Relaxed structures: P21/c La2SiO5(010) on F-43m ScPtSb(110)

2 cells of La2SiO5(010) on 4 of ScPtSb(110), with [100] along [1-10]; the film is strained by −3.1% and −4.9% in the plane and +6.2% along its normal. The learned potential PET-MAD placed the film on the substrate, for up to three pairs of terminations. DFT then relaxed up to 6 Å on each side of the interface, with the rest of the substrate held and the rest of the film rigid, and the same atoms of each slab alone.

The interface (40 La, 100 O, 40 Pt, 40 Sb, 40 Sc and 20 Si atoms), relaxed in r2SCAN+rVV10:
280
Lattice="-8.9639 0 0 -4.482 -12.6769 0 0 0 56" pbc="T T F"
Sb -11.202 -6.441 7.123
Sb -6.72 -6.441 7.123
Sb -6.72 -0.102 7.123
Sb -2.238 -0.102 7.123
Sc -11.202 -9.593 7.403
Sc -6.72 -9.593 7.403
Sc -6.72 -3.255 7.403
Sc -2.238 -3.255 7.403
Pt -8.962 -11.18 7.486
Pt -4.481 -11.18 7.486
Pt -8.963 -4.841 7.486
Pt -4.481 -4.841 7.486
Sc -8.963 -6.359 9.536
Sc -4.481 -6.359 9.536
Sc -8.963 -0.02 9.536
Sc -4.481 -0.02 9.536
Sb -8.964 -9.494 9.555
Sb -4.482 -9.494 9.555
Pt -11.208 -7.938 9.552
Pt -6.726 -7.938 9.552
Sb -8.964 -3.156 9.555
Sb -4.482 -3.156 9.555
Pt -6.726 -1.599 9.552
Pt -2.244 -1.599 9.552
Pt -8.964 -11.092 11.787
Pt -4.482 -11.092 11.787
Sc -11.205 -9.508 11.787
Sc -6.723 -9.508 11.787
Sb -6.723 -6.338 11.787
Sb -2.241 -6.338 11.787
Pt -8.964 -4.754 11.787
Pt -4.482 -4.754 11.787
Sc -6.723 -3.169 11.787
Sc -2.241 -3.169 11.787
Sb -6.723 0 11.787
Sb -2.241 0 11.787
Sb -8.964 -9.508 14.028
Sb -4.482 -9.508 14.028
Pt -11.205 -7.923 14.028
Pt -6.723 -7.923 14.028
Sc -8.964 -6.338 14.028
Sc -4.482 -6.338 14.028
Sb -8.964 -3.169 14.028
Sb -4.482 -3.169 14.028
Pt -6.723 -1.585 14.028
Pt -2.241 -1.585 14.028
Sc -4.482 0 14.028
Sc 0 0 14.028
Pt -8.964 -11.092 16.269
Pt -4.482 -11.092 16.269
Sc -11.205 -9.508 16.269
Sc -6.723 -9.508 16.269
Sb -6.723 -6.338 16.269
Sb -2.241 -6.338 16.269
Pt -8.964 -4.754 16.269
Pt -4.482 -4.754 16.269
Sc -6.723 -3.169 16.269
Sc -2.241 -3.169 16.269
Sb -6.723 0 16.269
Sb -2.241 0 16.269
Sb -8.964 -9.508 18.51
Sb -4.482 -9.508 18.51
Pt -11.205 -7.923 18.51
Pt -6.723 -7.923 18.51
Sc -8.964 -6.338 18.51
Sc -4.482 -6.338 18.51
Sb -8.964 -3.169 18.51
Sb -4.482 -3.169 18.51
Pt -6.723 -1.585 18.51
Pt -2.241 -1.585 18.51
Sc -4.482 0 18.51
Sc 0 0 18.51
Pt -8.964 -11.092 20.751
Pt -4.482 -11.092 20.751
Sc -11.205 -9.508 20.751
Sc -6.723 -9.508 20.751
Sb -6.723 -6.338 20.751
Sb -2.241 -6.338 20.751
Pt -8.964 -4.754 20.751
Pt -4.482 -4.754 20.751
Sc -6.723 -3.169 20.751
Sc -2.241 -3.169 20.751
Sb -6.723 0 20.751
Sb -2.241 0 20.751
Sb -8.977 -9.503 22.976
Sb -4.487 -9.498 22.978
Pt -11.211 -7.909 22.997
Pt -6.728 -7.911 22.982
Sc -8.968 -6.347 22.996
Sc -4.482 -6.343 22.995
Sb -8.968 -3.171 22.986
Sb -4.475 -3.176 22.99
Pt -6.726 -1.58 22.977
Pt -2.242 -1.574 22.997
Sc -4.483 -0.015 22.98
Sc -0.01 -0.002 22.996
Sb -11.218 -12.627 25.198
Sb -6.754 -12.617 25.245
Pt -8.998 -11.124 25.166
Pt -4.496 -11.105 25.186
Sc -11.239 -9.489 25.232
Sc -6.746 -9.508 25.191
Sb -6.693 -6.312 25.241
Pt -8.957 -4.812 25.191
Pt -4.474 -4.799 25.21
Sc -6.718 -3.197 25.185
Sc -2.219 -3.162 25.234
Sb -2.258 -6.3 25.274
Pt -6.706 -1.643 27.203
Pt -11.255 -7.988 27.317
Pt -6.759 -8.012 27.25
Pt -2.216 -1.581 27.281
Sb -9.013 -9.574 27.42
Sb -4.433 -3.166 27.391
Sb -4.589 -9.539 27.547
Sc -8.923 -6.469 27.482
Sb -8.909 -3.208 27.46
Sc -8.931 -0.051 27.467
Sc -4.591 -0.044 27.575
Sc -4.492 -6.268 27.772
O -5.965 -5.919 29.248
O -12.672 -12.459 29.357
O -9.545 -12.238 29.595
O -8.63 -6.332 29.6
O -3.225 -5.774 29.679
La -11.468 -10.291 29.929
O -1.824 -0.012 29.985
La -7.559 -10.658 30.12
La -10.108 -4.357 30.165
Si -7.182 -6.012 30.294
La -4.912 -3.921 30.398
Si -4.819 -12.341 30.512
O -9.512 -9.636 30.686
O -2.901 -3.116 30.666
O -3.212 -8.157 30.91
O -5.57 -1.729 31.036
Si -3.2 -6.56 31.116
O -7.254 -4.581 31.142
Si -5.363 -0.126 31.121
O -4.784 -10.839 31.19
O -6.962 -7.094 31.495
O -9.069 -0.677 31.772
O -11.126 -12.17 31.882
O -10.79 -6.066 31.899
O -8.498 -12.378 31.979
La -9.157 -7.932 32.017
O -4.461 -6.127 32.066
La -2.365 -1.479 32.069
O -7.255 -9.649 32.219
O -9.578 -3.315 32.204
La -5.17 -8.677 32.333
La -7.487 -2.353 32.374
O -12.082 -9.61 33.229
O -5.362 -3.377 33.181
La -6.421 -5.609 33.61
La -13.051 -11.852 33.651
La -7.902 -11.03 34.002
O -9.557 -9.213 34.038
O -8.579 -6.475 33.953
La -10.18 -4.703 34.005
O -2.862 -2.879 34.018
O -1.804 -0.104 34.024
Si -4.38 -3.238 34.448
O -5.55 -10.17 34.475
Si -11.079 -9.561 34.461
O -7.813 -3.855 34.475
O -7.931 -1.319 34.737
O -5.73 -7.643 34.753
O -11.156 -10.966 35.274
O -4.433 -4.628 35.274
Si -5.908 -9.061 35.611
O -11.438 -8.456 35.589
Si -8.149 -2.722 35.611
O -4.716 -2.117 35.589
O -7.427 -9.438 36.041
La -9.086 -7.584 36.009
O -9.668 -3.099 36.041
La -2.363 -1.246 36.009
O -8.456 -12.149 36.101
O -10.697 -5.81 36.101
La -3.932 -6.714 36.356
La -6.173 -0.375 36.356
O -4.982 -8.959 36.913
O -7.223 -2.62 36.913
O -12.828 -12.129 37.123
O -6.105 -5.791 37.123
La -11.775 -9.884 37.678
La -5.052 -3.545 37.678
O -9.576 -8.979 37.936
O -2.853 -2.64 37.936
O -6.308 -12.606 37.998
La -7.967 -10.755 38.03
O -8.549 -6.267 37.998
La -10.208 -4.417 38.03
Si -4.788 -12.231 38.426
O -10.318 -11.625 38.447
Si -7.029 -5.892 38.426
O -3.595 -5.287 38.447
O -3.312 -7.799 38.762
O -5.553 -1.46 38.762
O -4.707 -10.829 39.254
O -6.948 -4.49 39.254
O -6.663 -7.001 39.57
Si -3.231 -6.398 39.59
O -8.904 -0.662 39.57
Si -5.472 -0.059 39.59
O -8.435 -12.36 40.02
La -9.014 -7.871 39.99
O -10.676 -6.021 40.02
La -2.291 -1.532 39.99
O -7.406 -9.646 40.081
O -9.647 -3.307 40.081
La -5.206 -8.745 40.34
La -7.447 -2.407 40.34
O -4.156 -6.5 40.894
O -6.397 -0.161 40.894
O -11.996 -9.667 41.104
O -5.273 -3.329 41.104
La -13.048 -11.913 41.661
La -6.325 -5.575 41.661
O -8.525 -6.476 41.918
O -1.802 -0.138 41.918
La -7.893 -11.04 42.011
O -9.553 -9.191 41.981
La -10.134 -4.701 42.011
O -2.83 -2.852 41.981
O -5.543 -10.169 42.43
Si -11.073 -9.565 42.408
O -7.784 -3.831 42.43
Si -4.35 -3.227 42.408
O -5.827 -7.658 42.748
O -8.068 -1.319 42.748
O -11.192 -10.971 43.225
O -4.469 -4.633 43.225
O -11.405 -8.447 43.546
O -4.682 -2.108 43.546
Si -5.926 -9.064 43.57
Si -8.167 -2.725 43.57
O -7.443 -9.42 44.007
La -9.054 -7.547 43.975
O -9.684 -3.081 44.007
La -2.331 -1.209 43.975
O -8.458 -12.151 44.085
O -10.699 -5.812 44.085
La -3.921 -6.729 44.356
La -6.162 -0.391 44.356
O -4.971 -8.995 44.848
O -7.212 -2.657 44.848
O -12.765 -12.218 45.167
O -6.042 -5.88 45.167
La -11.757 -9.921 45.577
La -5.034 -3.582 45.577
O -9.561 -8.916 45.948
O -2.838 -2.578 45.948
O -6.274 -12.492 45.991
O -8.515 -6.153 45.991
La -8.006 -10.805 46.105
La -10.247 -4.466 46.105
Si -4.741 -12.15 46.468
O -10.315 -11.65 46.54
Si -6.982 -5.812 46.468
O -3.593 -5.312 46.54
O -3.345 -7.864 46.69
O -5.586 -1.525 46.69
O -4.564 -10.681 47.129
O -6.805 -4.343 47.129
O -6.776 -6.939 47.607
Si -3.215 -6.495 47.636
O -9.017 -0.601 47.607
Si -5.456 -0.156 47.636
La -8.983 -7.824 47.844
La -2.26 -1.486 47.844
O -8.388 -12.519 47.96
O -7.473 -9.522 48.004
O -10.629 -6.18 47.96
O -9.714 -3.183 48.004
La -5.334 -8.676 48.075
La -7.575 -2.337 48.075
O -4.151 -6.819 48.881
O -6.392 -0.481 48.881

The strained slab of P21/c La2SiO5(010) alone (40 La, 100 O and 20 Si atoms), relaxed in r2SCAN+rVV10:
160
Lattice="-8.9639 0 0 -4.482 -12.6769 0 0 0 33.6" pbc="T T F"
O -12.843 -11.739 6.925
O -6.119 -5.403 6.923
La -11.666 -9.871 7.71
La -4.942 -3.532 7.7
O -6.379 -12.371 7.818
O -9.55 -9.031 7.831
O -8.619 -6.033 7.819
O -2.825 -2.693 7.825
La -8.016 -10.729 7.997
La -10.258 -4.393 7.997
Si -4.832 -12.052 8.164
O -10.218 -11.614 8.19
Si -7.071 -5.713 8.163
O -3.5 -5.271 8.199
O -3.475 -7.866 8.676
O -5.711 -1.53 8.676
O -4.716 -10.677 9.101
O -6.954 -4.336 9.098
O -6.693 -6.889 9.27
Si -3.292 -6.396 9.341
O -8.937 -0.554 9.269
Si -5.532 -0.058 9.337
La -8.991 -7.734 9.717
La -2.27 -1.397 9.715
O -8.486 -12.388 9.832
O -10.727 -6.051 9.832
O -7.441 -9.612 9.877
O -9.683 -3.275 9.876
La -5.236 -8.617 10.239
La -7.477 -2.279 10.237
O -10.961 -12.664 10.635
O -4.235 -6.329 10.643
O -12.038 -9.562 10.96
O -5.317 -3.223 10.961
La -13.078 -11.808 11.451
La -6.354 -5.468 11.451
O -8.553 -6.385 11.73
O -1.83 -0.048 11.729
La -7.947 -10.98 11.841
O -9.563 -9.123 11.788
La -10.188 -4.641 11.841
O -2.841 -2.785 11.787
Si -11.08 -9.479 12.239
Si -4.357 -3.14 12.239
O -5.6 -10.095 12.261
O -7.841 -3.756 12.26
O -5.814 -7.569 12.58
O -8.053 -1.231 12.58
O -11.178 -10.884 13.067
O -4.455 -4.545 13.067
Si -5.931 -8.978 13.404
O -11.461 -8.374 13.382
Si -8.171 -2.64 13.404
O -4.738 -2.035 13.382
O -7.449 -9.355 13.834
La -9.108 -7.502 13.802
O -9.69 -3.017 13.834
La -2.385 -1.163 13.802
O -8.478 -12.066 13.894
O -10.719 -5.728 13.894
La -3.955 -6.631 14.149
La -6.196 -0.293 14.149
O -5.004 -8.876 14.706
O -7.245 -2.538 14.706
O -12.85 -12.047 14.916
O -6.127 -5.709 14.916
La -11.797 -9.802 15.471
La -5.074 -3.463 15.471
O -9.598 -8.896 15.729
O -2.875 -2.558 15.729
O -6.33 -12.524 15.791
La -7.989 -10.673 15.823
O -8.571 -6.185 15.791
La -10.23 -4.334 15.823
Si -4.81 -12.148 16.219
O -10.34 -11.543 16.24
Si -7.051 -5.81 16.219
O -3.618 -5.204 16.24
O -3.335 -7.717 16.555
O -5.576 -1.378 16.555
O -4.729 -10.747 17.047
O -6.97 -4.408 17.047
Si -9.977 -12.654 17.384
O -6.686 -6.918 17.363
Si -3.254 -6.316 17.384
O -8.927 -0.58 17.363
O -8.458 -12.278 17.813
La -9.037 -7.789 17.783
O -10.699 -5.939 17.813
La -2.314 -1.45 17.783
O -7.429 -9.563 17.874
O -9.669 -3.225 17.874
La -5.229 -8.663 18.133
La -7.47 -2.325 18.133
O -4.179 -6.418 18.687
O -6.42 -0.079 18.687
O -12.019 -9.585 18.897
O -5.296 -3.246 18.897
La -13.07 -11.831 19.454
La -6.348 -5.493 19.454
O -8.547 -6.394 19.711
O -1.824 -0.056 19.711
La -7.916 -10.957 19.804
O -9.575 -9.108 19.774
La -10.157 -4.619 19.804
O -2.852 -2.77 19.774
O -5.565 -10.087 20.223
Si -11.095 -9.483 20.201
O -7.806 -3.749 20.223
Si -4.372 -3.145 20.201
O -5.849 -7.575 20.541
O -8.09 -1.237 20.541
O -11.214 -10.889 21.018
O -4.491 -4.551 21.018
O -11.428 -8.365 21.339
O -4.705 -2.026 21.339
Si -5.948 -8.981 21.363
Si -8.189 -2.643 21.363
O -7.466 -9.338 21.8
La -9.076 -7.465 21.768
O -9.707 -2.999 21.8
La -2.353 -1.126 21.768
O -8.481 -12.069 21.878
O -10.722 -5.73 21.878
La -3.943 -6.647 22.149
La -6.184 -0.309 22.149
O -4.994 -8.913 22.641
O -7.235 -2.574 22.641
O -12.787 -12.136 22.96
O -6.064 -5.797 22.96
La -11.779 -9.838 23.37
La -5.056 -3.5 23.37
O -9.583 -8.834 23.741
O -2.861 -2.495 23.741
O -6.296 -12.409 23.784
O -8.537 -6.071 23.784
La -8.029 -10.722 23.898
La -10.27 -4.384 23.898
Si -4.764 -12.068 24.26
O -10.338 -11.568 24.333
Si -7.005 -5.729 24.26
O -3.615 -5.229 24.333
O -3.368 -7.782 24.483
O -5.609 -1.443 24.483
O -4.587 -10.599 24.922
O -6.827 -4.26 24.922
O -6.798 -6.857 25.4
Si -3.238 -6.413 25.429
O -9.04 -0.518 25.4
Si -5.479 -0.074 25.429
La -9.006 -7.742 25.637
La -2.283 -1.403 25.637
O -8.41 -12.437 25.753
O -7.496 -9.439 25.797
O -10.651 -6.098 25.753
O -9.737 -3.101 25.797
La -5.357 -8.593 25.868
La -7.598 -2.255 25.868
O -4.173 -6.737 26.674
O -6.415 -0.399 26.674
